Relaxed surfaces of LaNi2As2 (P4/nmm)

Miller indices refer to the conventional cell with roughly a = 4.2 Å, c = 9.4 Å. A slab's termination, or an adsorbate's site, needn't be the most stable one. Unless it was free, the lattice is the bulk crystal's, which may come from another functional.

A (112) slab with H added as an adsorbate (16 As, 1 H, 8 La and 16 Ni atoms), relaxed in r2SCAN with the first 20 atoms held:
41
Lattice="6.0093 0 0 0 11.1813 0 0 0 24.6108" pbc="T T F"
As 0 9.63 6.807
As 1.547 2.301 6.882
As 4.463 2.301 6.882
Ni 0 3.987 6.984
La 3.005 10.688 7.246
La 3.005 5.16 7.374
Ni 0 0.683 7.814
Ni 1.242 7.898 7.761
Ni 4.768 7.898 7.761
As 0 5.976 8.069
Ni 3.005 2.4 8.831
As 3.005 8.153 9.226
As 1.511 0.737 9.657
As 4.499 0.737 9.657
La 0 3.444 9.748
Ni 1.582 6.287 9.891
Ni 4.427 6.287 9.891
La 0 9.202 9.983
As 3.005 4.403 10.336
Ni 3.005 10.215 10.503
Ni 0 0.82 11.587
As 0 6.61 11.799
La 3.005 1.894 12.184
Ni 1.488 4.717 12.235
Ni 4.521 4.717 12.235
La 3.005 7.564 12.399
As 1.497 10.319 12.452
As 4.513 10.319 12.452
As 0 2.883 12.749
Ni 0 8.671 13.296
As 3.005 4.935 14.149
Ni 3.005 10.414 14.299
Ni 1.411 3.17 14.584
Ni 4.598 3.17 14.584
La 0 5.971 14.826
La 0 0.386 14.9
Ni 3.005 7.014 15.121
As 3.005 1.505 15.196
As 1.504 8.766 15.218
As 4.505 8.766 15.218
H 0 3.493 15.451

A (112) slab with H added as an adsorbate (16 As, 1 H, 8 La and 16 Ni atoms), relaxed in r2SCAN with the first 20 atoms held:
41
Lattice="6.0093 0 0 0 11.1813 0 0 0 24.6108" pbc="T T F"
As 0 9.63 6.807
As 1.547 2.301 6.882
As 4.463 2.301 6.882
Ni 0 3.987 6.984
La 3.005 10.688 7.246
La 3.005 5.16 7.374
Ni 0 0.683 7.814
Ni 1.242 7.898 7.761
Ni 4.768 7.898 7.761
As 0 5.976 8.069
Ni 3.005 2.4 8.831
As 3.005 8.153 9.226
As 1.511 0.737 9.657
As 4.499 0.737 9.657
La 0 3.444 9.748
Ni 1.582 6.287 9.891
Ni 4.427 6.287 9.891
La 0 9.202 9.983
As 3.005 4.403 10.336
Ni 3.005 10.215 10.503
Ni 0.007 0.834 11.596
As 6.005 6.644 11.796
La 2.993 1.868 12.14
Ni 1.444 4.77 12.215
Ni 4.559 4.758 12.219
La 2.998 7.605 12.376
As 1.489 10.323 12.453
As 4.516 10.327 12.459
As 0.038 2.897 12.854
Ni 6.008 8.675 13.293
As 2.962 5.061 14.087
Ni 4.212 3.144 14.234
Ni 2.99 10.385 14.3
Ni 1.66 3.201 14.645
La 6 5.898 14.804
La 6.007 0.421 14.88
Ni 3.023 7.094 15.107
As 1.451 8.759 15.245
As 4.552 8.792 15.239
As 3.029 1.422 15.255
H 0.566 3.646 15.648

A (112) slab with H added as an adsorbate (16 As, 1 H, 8 La and 16 Ni atoms), relaxed in r2SCAN with the first 20 atoms held:
41
Lattice="6.0093 0 0 0 11.1813 0 0 0 24.6108" pbc="T T F"
As 0 9.63 6.807
As 1.547 2.301 6.882
As 4.463 2.301 6.882
Ni 0 3.987 6.984
La 3.005 10.688 7.246
La 3.005 5.16 7.374
Ni 0 0.683 7.814
Ni 1.242 7.898 7.761
Ni 4.768 7.898 7.761
As 0 5.976 8.069
Ni 3.005 2.4 8.831
As 3.005 8.153 9.226
As 1.511 0.737 9.657
As 4.499 0.737 9.657
La 0 3.444 9.748
Ni 1.582 6.287 9.891
Ni 4.427 6.287 9.891
La 0 9.202 9.983
As 3.005 4.403 10.336
Ni 3.005 10.215 10.503
Ni 0 0.845 11.605
As 0 6.651 11.809
La 3.005 1.859 12.13
Ni 1.424 4.78 12.213
Ni 4.586 4.78 12.213
La 3.005 7.632 12.361
As 1.492 10.321 12.455
As 4.518 10.321 12.455
As 0 2.907 12.891
Ni 0 8.653 13.264
As 3.005 5.09 14.021
Ni 1.763 3.176 14.331
Ni 4.247 3.176 14.331
Ni 3.005 10.425 14.286
La 0 5.969 14.849
La 0 0.37 14.864
As 1.549 8.732 15.155
As 4.46 8.732 15.155
As 3.005 1.46 15.298
Ni 3.005 6.924 15.375
H 3.005 6.005 16.551

A (112) slab (16 As, 8 La and 16 Ni atoms), relaxed in r2SCAN with the first 20 atoms held:
40
Lattice="6.0093 0 0 0 11.1813 0 0 0 24.6108" pbc="T T F"
As 0 9.63 6.807
As 1.547 2.301 6.882
As 4.463 2.301 6.882
Ni 0 3.987 6.984
La 3.005 10.688 7.246
La 3.005 5.16 7.374
Ni 0 0.683 7.814
Ni 1.242 7.898 7.761
Ni 4.768 7.898 7.761
As 0 5.976 8.069
Ni 3.005 2.4 8.831
As 3.005 8.153 9.226
As 1.511 0.737 9.657
As 4.499 0.737 9.657
La 0 3.444 9.748
Ni 1.582 6.287 9.891
Ni 4.427 6.287 9.891
La 0 9.202 9.983
As 3.005 4.403 10.336
Ni 3.005 10.215 10.503
Ni 0 0.842 11.613
As 0 6.652 11.778
La 3.005 1.854 12.127
Ni 1.43 4.771 12.218
Ni 4.58 4.771 12.218
La 3.005 7.612 12.369
As 1.495 10.319 12.456
As 4.514 10.319 12.456
As 0 2.908 12.888
Ni 0 8.659 13.286
As 3.005 5.08 14.048
Ni 3.005 10.379 14.297
Ni 1.764 3.161 14.353
Ni 4.245 3.161 14.353
La 0 5.904 14.746
La 0 0.368 14.869
Ni 3.005 7.069 15.132
As 1.464 8.757 15.233
As 4.546 8.757 15.233
As 3.005 1.43 15.305

A (112) slab with Cl added as an adsorbate (16 As, 1 Cl, 8 La and 16 Ni atoms), relaxed in r2SCAN with the first 20 atoms held:
41
Lattice="6.0093 0 0 0 11.1813 0 0 0 24.6108" pbc="T T F"
As 0 9.63 6.807
As 1.547 2.301 6.882
As 4.463 2.301 6.882
Ni 0 3.987 6.984
La 3.005 10.688 7.246
La 3.005 5.16 7.374
Ni 0 0.683 7.814
Ni 1.242 7.898 7.761
Ni 4.768 7.898 7.761
As 0 5.976 8.069
Ni 3.005 2.4 8.831
As 3.005 8.153 9.226
As 1.511 0.737 9.657
As 4.499 0.737 9.657
La 0 3.444 9.748
Ni 1.582 6.287 9.891
Ni 4.427 6.287 9.891
La 0 9.202 9.983
As 3.005 4.403 10.336
Ni 3.005 10.215 10.503
Ni 0 0.831 11.592
As 0 6.647 11.799
La 3.005 1.889 12.168
Ni 1.419 4.753 12.24
Ni 4.59 4.753 12.24
La 3.005 7.607 12.37
As 1.487 10.33 12.453
As 4.522 10.33 12.453
As 0 2.87 12.825
Ni 0 8.683 13.286
As 3.005 5.05 14.055
Ni 3.005 10.382 14.292
Ni 1.709 3.166 14.425
Ni 4.3 3.166 14.425
La 0 5.915 14.835
La 0 0.444 14.921
Ni 3.005 7.082 15.087
As 3.005 1.392 15.228
As 1.461 8.78 15.227
As 4.548 8.78 15.227
Cl 0 3.428 16.268

A (112) slab with Cl added as an adsorbate (16 As, 1 Cl, 8 La and 16 Ni atoms), relaxed in r2SCAN with the first 20 atoms held:
41
Lattice="6.0093 0 0 0 11.1813 0 0 0 24.6108" pbc="T T F"
As 0 9.63 6.807
As 1.547 2.301 6.882
As 4.463 2.301 6.882
Ni 0 3.987 6.984
La 3.005 10.688 7.246
La 3.005 5.16 7.374
Ni 0 0.683 7.814
Ni 1.242 7.898 7.761
Ni 4.768 7.898 7.761
As 0 5.976 8.069
Ni 3.005 2.4 8.831
As 3.005 8.153 9.226
As 1.511 0.737 9.657
As 4.499 0.737 9.657
La 0 3.444 9.748
Ni 1.582 6.287 9.891
Ni 4.427 6.287 9.891
La 0 9.202 9.983
As 3.005 4.403 10.336
Ni 3.005 10.215 10.503
Ni 0.004 0.853 11.605
As 5.997 6.653 11.801
La 3.003 1.861 12.128
Ni 1.425 4.788 12.209
Ni 4.601 4.778 12.197
La 2.989 7.624 12.385
As 4.52 10.339 12.434
As 1.475 10.313 12.464
As 0.001 2.912 12.884
Ni 5.963 8.649 13.276
As 3.045 5.091 13.992
Ni 1.774 3.178 14.317
Ni 4.257 3.168 14.341
Ni 3.024 10.428 14.273
La 5.998 0.391 14.874
La 0.002 5.916 14.892
As 4.387 8.668 15.146
As 1.508 8.816 15.132
As 3.003 1.453 15.291
Ni 2.877 6.919 15.429
Cl 1.74 5.802 17.078
